Relaxed point defects in LaMoO5 (P21/c)

Each is one defect in a periodic cell, named by the atoms that it adds and removes. Nearby atoms may have rearranged, and its site needn't be the most stable one. Unless it was free, the lattice is the bulk crystal's, which may come from another functional.

One interstitial H atom (HLa12Mo12O60, charge +1), loosely relaxed in r2SCAN:
85
Lattice="7.7815 0 6.4156 8.47 0 -6.5127 0 13.1102 0" pbc="T T T"
O 8.397 5.787 -6.188
La 7.005 7.415 -5.064
O 9.145 3.315 -4.953
La 8.513 0.911 -4.616
O 9.929 12.034 -4.449
Mo 9.713 4.84 -4.34
O 8.727 8.639 -3.758
O 11.851 0.51 -3.479
O 8.341 5.796 -3.528
O 11.046 7.253 -3.083
O 7.45 12.561 -3.056
O 10.674 4.404 -2.963
O 6.859 0.817 -2.887
O 5.815 7.412 -2.849
O 5.113 4.661 -2.601
Mo 4.317 8.326 -2.392
Mo 9.683 8.266 -2.353
O 3.681 0.893 -2.216
O 9.327 1.137 -2.149
O 4.542 10.037 -2.08
La 10.714 12.212 -1.942
O 10.258 9.802 -1.78
La 5.453 12.259 -1.837
O 2.253 3.299 -1.567
O 7.454 3.26 -1.487
O 13.075 3.318 -1.543
La 12.275 5.63 -1.52
La 7.094 5.658 -1.456
O 3.347 7.415 -1.154
O 8.429 7.654 -1.191
O 14.058 7.368 -1.137
Mo 8.082 1.707 -0.973
Mo 2.751 1.749 -0.929
Mo 13.5 1.733 -0.928
O 12.568 11.116 -0.613
O 12.028 0.806 -0.45
O 1.795 11.045 -0.488
O 1.315 0.807 -0.352
O 10.861 7.268 -0.448
O 7.016 10.742 -0.361
O 10.248 5.905 -0.322
O 5.579 8.502 -0.331
H 6.303 9.198 -0.263
O 6.782 0.62 -0.245
O 0.432 7.17 0.045
O 6.075 7.234 0.215
O 9.35 12.292 0.179
O 4.083 12.37 0.243
O 14.999 12.26 0.331
O 3.79 2.072 0.415
O 9.053 2.083 0.425
O 14.455 1.968 0.503
Mo 13.538 11.319 0.812
O 2.467 5.534 1.014
Mo 8.071 11.254 0.967
Mo 2.719 11.368 0.957
O 7.565 5.365 1.06
O 12.931 5.59 1.071
La 9.223 7.351 1.288
La 3.932 7.511 1.376
O 13.968 9.724 1.397
O 8.726 9.743 1.548
O 3.243 9.796 1.522
La 10.72 0.812 1.734
La 5.419 0.732 1.848
O 11.651 3.091 1.77
O 6.067 3.08 1.888
O 12.566 12.194 2.044
O 6.885 11.884 2.166
Mo 11.981 4.717 2.318
Mo 6.592 4.655 2.396
O 11.125 8.283 2.584
O 10.44 5.563 2.697
O 5.158 5.691 2.773
O 5.623 8.616 2.83
O 9.38 12.23 2.838
O 3.919 12.232 2.865
O 8.781 0.481 3.028
O 8.018 7.284 3.537
O 7.541 4.468 3.839
Mo 6.625 8.248 4.192
O 6.015 0.844 4.373
La 7.809 12.147 4.639
O 7.136 9.773 4.868
La 9.36 5.646 5.019

One interstitial H atom (HLa12Mo12O60, charge -1), loosely relaxed in r2SCAN:
85
Lattice="7.7815 0 6.4156 8.47 0 -6.5127 0 13.1102 0" pbc="T T T"
La 6.822 7.452 -5.135
La 8.457 0.862 -4.691
O 9.13 3.202 -4.666
O 10.178 12.091 -4.335
Mo 9.6 4.793 -4.103
O 8.668 8.552 -3.83
O 8.16 5.753 -3.626
O 7.137 12.379 -3.495
O 6.556 0.642 -3.324
O 5.588 7.334 -3.051
O 12.22 0.765 -3.015
O 11.096 7.356 -2.942
O 5.083 4.521 -2.736
O 10.599 4.568 -2.698
Mo 9.669 8.314 -2.427
O 9.155 0.984 -2.185
O 3.906 1.119 -2.114
Mo 4.302 8.294 -2.095
La 10.869 12.233 -1.869
La 5.368 12.254 -1.902
O 10.137 9.904 -1.837
O 4.623 9.992 -1.769
O 12.988 3.275 -1.619
O 2.089 3.309 -1.466
O 7.577 3.358 -1.528
La 12.44 5.689 -1.427
La 6.694 5.845 -1.381
O 13.802 7.72 -1.271
O 8.708 7.479 -1.159
Mo 13.563 1.728 -1.056
Mo 2.677 1.755 -0.956
Mo 8.101 1.801 -0.962
O 3.015 7.515 -0.994
O 7.163 11.048 -0.585
O 5.495 7.664 -0.529
O 1.663 10.958 -0.452
O 12.557 10.987 -0.514
O 6.709 0.775 -0.402
O 12.209 0.715 -0.336
O 15.639 6.026 -0.327
O 1.357 0.697 -0.248
O 11.368 7.127 0.123
O 14.915 12.382 0.174
O 14.552 2.095 0.325
H 4.606 4.256 0.278
O 5.067 5.108 0.321
O 10.775 5.763 0.298
O 4.092 12.281 0.339
O 9.563 12.328 0.304
O 9.086 2.063 0.447
O 3.658 2.103 0.46
Mo 8.143 11.335 0.815
Mo 2.692 11.266 0.907
Mo 13.54 11.388 0.859
O 7.593 5.669 0.996
O 13.219 5.439 1.076
O 2.085 5.602 1.117
La 4.077 7.292 1.224
La 9.38 7.416 1.399
O 8.683 9.794 1.42
O 3.239 9.719 1.489
O 14.112 9.86 1.461
O 11.485 3.23 1.648
O 6.184 3.088 1.709
La 5.394 0.848 1.781
La 10.87 0.909 1.794
O 12.386 12.096 2.053
O 7.154 12.163 2.072
Mo 6.564 4.747 2.172
Mo 11.961 4.814 2.216
O 5.705 8.56 2.632
O 5.214 5.713 2.921
O 10.518 5.714 2.892
O 10.996 8.457 2.931
O 4.34 12.504 3.344
O 9.794 12.572 3.345
O 9.21 0.83 3.521
O 7.61 4.495 3.529
O 8 7.326 3.453
Mo 6.603 8.319 4.108
O 6.271 1.053 4.265
O 7.106 9.922 4.601
La 7.801 12.26 4.575
La 9.21 5.731 5.005
O 7.772 7.39 6.04

One interstitial He atom (HeLa12Mo12O60), relaxed in r2SCAN with the lattice free:
85
Lattice="7.7514 -0.0082 6.428 16.1818 0.038 -0.089 16.2121 13.1748 -0.1424" pbc="T T T"
O 22.082 7.175 0.065
O 25.748 12.533 0.07
O 31.065 12.494 0.051
O 21.501 5.816 0.215
O 20.367 12.358 0.222
O 9.161 2.177 0.371
O 14.424 2.167 0.404
O 3.605 2.019 0.54
He 21.91 9.687 0.503
Mo 18.913 11.403 0.705
Mo 24.388 11.496 0.741
Mo 29.728 11.47 0.786
O 18.402 5.639 0.925
O 23.98 5.501 0.985
O 12.942 5.677 1.067
La 25.374 7.518 1.201
La 14.704 7.522 1.342
La 20.097 7.462 1.314
O 19.357 9.819 1.292
O 24.908 9.923 1.288
O 16.858 3.286 1.528
O 14.131 9.895 1.476
O 22.167 3.327 1.55
La 16.141 0.929 1.705
O 11.522 3.239 1.718
La 5.445 0.916 1.85
La 10.808 0.869 1.796
O 23.106 12.112 1.852
O 28.532 12.124 1.97
O 17.95 12.253 1.961
Mo 22.747 4.865 2.141
Mo 17.394 4.821 2.175
Mo 11.974 4.815 2.311
O 27.191 8.621 2.542
O 16.505 8.637 2.633
O 26.701 5.805 2.699
O 25.562 12.381 2.688
O 31.045 12.443 2.721
O 15.985 5.79 2.783
O 21.708 8.715 2.783
O 21.4 5.879 2.87
O 8.786 0.569 3.012
O 14.245 0.619 3.074
O 20.62 12.605 3.251
O 18.757 7.264 3.39
O 24.076 7.333 3.366
O 19.967 0.81 3.461
O 18.389 4.449 3.54
O 23.698 4.472 3.549
O 29.605 7.445 3.468
O 12.936 4.582 3.741
Mo 28.152 8.387 3.968
Mo 17.429 8.327 4.083
Mo 22.737 8.334 4.129
O 16.893 0.957 4.185
O 22.444 1.178 4.239
O 11.428 0.902 4.316
La 23.856 12.282 4.375
La 29.417 12.282 4.436
La 34.829 12.304 4.413
O 18.011 9.891 4.595
O 28.607 9.967 4.568
O 23.335 9.879 4.681
O 15.381 3.322 4.772
O 26.169 3.374 4.799
O 20.613 3.333 4.885
La 25.394 5.713 4.877
La 14.76 5.695 5.037
La 20.059 5.728 4.974
O 27.176 7.526 5.205
O 16.16 7.714 5.214
O 21.579 7.654 5.339
Mo 15.909 1.794 5.438
Mo 21.222 1.788 5.421
Mo 10.42 1.765 5.526
O 25.693 11.188 5.708
O 31.253 11.194 5.689
O 36.515 11.066 5.825
O 8.969 0.817 6.009
O 14.487 0.842 6.04
O 18.62 7.392 6.014
O 19.899 0.725 6.12
O 24.108 7.356 6.065
O 18.031 6.036 6.167
O 23.523 6.003 6.276

One O vacancy (La12Mo12O59), relaxed in r2SCAN:
83
Lattice="7.7815 0 6.4156 8.47 0 -6.5127 16.2514 13.1102 -0.0971" pbc="T T T"
Mo 22.039 11.342 -5.633
O 16.325 5.575 -5.477
La 17.802 7.454 -5.205
La 8.437 0.837 -4.701
Mo 14.835 4.974 -4.518
O 20.818 11.97 -4.456
O 19.632 8.582 -3.952
O 13.33 5.684 -3.671
O 23.309 12.298 -3.681
O 6.471 0.546 -3.425
O 12.199 0.775 -3.025
O 15.75 4.927 -2.985
O 10.578 4.415 -2.851
O 16.668 7.585 -2.877
O 22.003 7.417 -2.846
Mo 20.494 8.315 -2.467
Mo 15.092 8.365 -2.493
O 14.716 1.138 -2.269
O 9.131 0.879 -2.193
O 15.363 10.004 -1.957
La 21.625 12.217 -1.992
La 27.171 12.186 -1.974
O 20.886 9.866 -1.763
O 18.296 3.267 -1.689
O 7.675 3.299 -1.574
La 17.617 5.61 -1.569
O 12.887 3.277 -1.548
La 12.335 5.658 -1.517
O 19.528 7.39 -1.27
O 14.156 7.489 -1.238
Mo 13.524 1.734 -1.045
Mo 8.162 1.741 -0.949
O 23.406 11.049 -0.675
O 17.884 10.951 -0.575
O 28.86 10.958 -0.615
O 6.72 0.792 -0.414
O 10.956 7.367 -0.435
O 1.296 0.685 -0.29
O 12.202 0.669 -0.34
O 10.38 6.009 -0.252
O 16.739 7.079 0.09
O 31.153 12.382 0.069
O 20.317 12.302 0.215
O 25.817 12.302 0.202
O 14.508 2.088 0.34
O 16.096 5.747 0.255
O 21.752 5.957 0.323
O 9.158 2.02 0.445
O 3.552 2.073 0.439
Mo 24.368 11.37 0.738
Mo 18.926 11.279 0.776
O 18.579 5.346 0.948
O 13.015 5.679 1.074
La 20.053 7.263 1.241
La 14.809 7.439 1.379
O 19.506 9.738 1.359
O 14.16 9.794 1.443
O 24.836 9.829 1.413
O 6.104 3.295 1.561
O 11.607 3.226 1.691
O 16.752 3.22 1.667
La 10.926 0.859 1.808
La 5.352 0.969 1.773
O 23.369 12.259 1.938
O 17.959 12.085 2.067
Mo 17.382 4.77 2.175
Mo 12.05 4.798 2.308
O 21.973 8.409 2.428
O 16.465 8.686 2.73
O 10.593 5.737 2.802
O 16.069 5.841 2.908
O 26.006 12.55 3.214
O 20.612 12.55 3.205
O 18.743 7.252 3.352
O 9.214 0.812 3.487
O 13.011 4.57 3.738
Mo 17.437 8.283 4.118
O 11.682 1.068 4.311
La 23.991 12.301 4.448
O 18.047 9.826 4.667
La 14.834 5.648 5.112
O 16.199 7.679 5.311
Mo 10.409 1.721 5.414

One Mo vacancy (La12Mo11O60, net moment 2 μB), relaxed in r2SCAN:
83
Lattice="7.7815 0 6.4156 8.47 0 -6.5127 16.2514 13.1102 -0.0971" pbc="T T T"
O 23.359 12.267 -6.161
Mo 21.9 11.296 -5.713
O 16.121 5.692 -5.466
La 17.815 7.631 -5.188
La 8.4 0.978 -4.636
Mo 15.113 4.822 -4.257
O 21.076 12.111 -4.345
O 19.634 8.623 -3.824
O 13.66 5.753 -3.715
O 11.942 0.624 -3.227
O 10.597 4.469 -2.977
O 16.526 7.391 -2.984
O 6.966 0.627 -2.88
O 24.092 12.541 -2.941
O 16.088 4.521 -2.848
O 9.556 1.651 -2.386
Mo 15.065 8.288 -2.404
Mo 20.588 8.267 -2.408
O 8.065 3.278 -2.052
O 14.474 0.963 -2.018
La 26.608 12.351 -1.936
O 21.171 9.807 -1.845
O 15.473 9.823 -1.675
La 22.007 12.183 -1.687
O 8.904 2.445 -1.48
O 13.012 3.368 -1.517
La 12.216 5.679 -1.539
La 17.85 5.677 -1.507
O 14.02 7.386 -1.25
O 19.367 7.616 -1.243
Mo 13.413 1.807 -0.847
O 17.973 11.013 -0.711
O 28.595 11.243 -0.651
O 23.527 10.695 -0.485
O 11.919 0.896 -0.43
O 21.885 7.297 -0.443
O 21.307 5.94 -0.273
O 16.61 7.125 -0.079
O 11.142 7.262 -0.132
O 10.431 5.96 -0.026
O 16.103 5.744 0.13
O 6.828 0.067 0.182
O 25.717 12.473 0.227
O 20.334 12.234 0.331
O 3.762 1.963 0.55
O 14.263 2.047 0.659
Mo 18.873 11.294 0.756
O 18.609 5.568 0.936
Mo 24.251 11.495 0.899
O 13.025 5.417 0.952
La 20.157 7.445 1.208
O 13.866 9.663 1.244
La 14.659 7.339 1.25
O 16.89 3.3 1.373
O 19.33 9.734 1.407
O 25.022 10.022 1.53
O 6.202 3.258 1.615
O 11.306 3.169 1.68
La 5.64 0.829 1.837
La 10.85 0.747 1.887
O 17.853 12.162 1.948
Mo 17.39 4.834 2.049
Mo 12 4.695 2.235
O 23.066 11.82 2.286
O 21.902 8.618 2.591
O 16.329 8.699 2.569
O 10.69 5.781 2.838
O 16.039 5.831 2.793
O 25.572 12.438 2.84
O 8.751 0.698 3.026
O 20.281 12.527 3.191
O 13.447 7.201 3.415
O 18.739 7.359 3.372
O 13.057 4.341 3.573
Mo 17.348 8.383 3.938
O 11.527 0.842 4.329
O 17.91 9.937 4.513
La 23.965 12.189 4.529
O 10.121 3.298 4.929
La 14.783 5.665 4.947
O 16.326 7.628 5.207
Mo 10.552 1.722 5.559
O 9.078 0.8 6.058
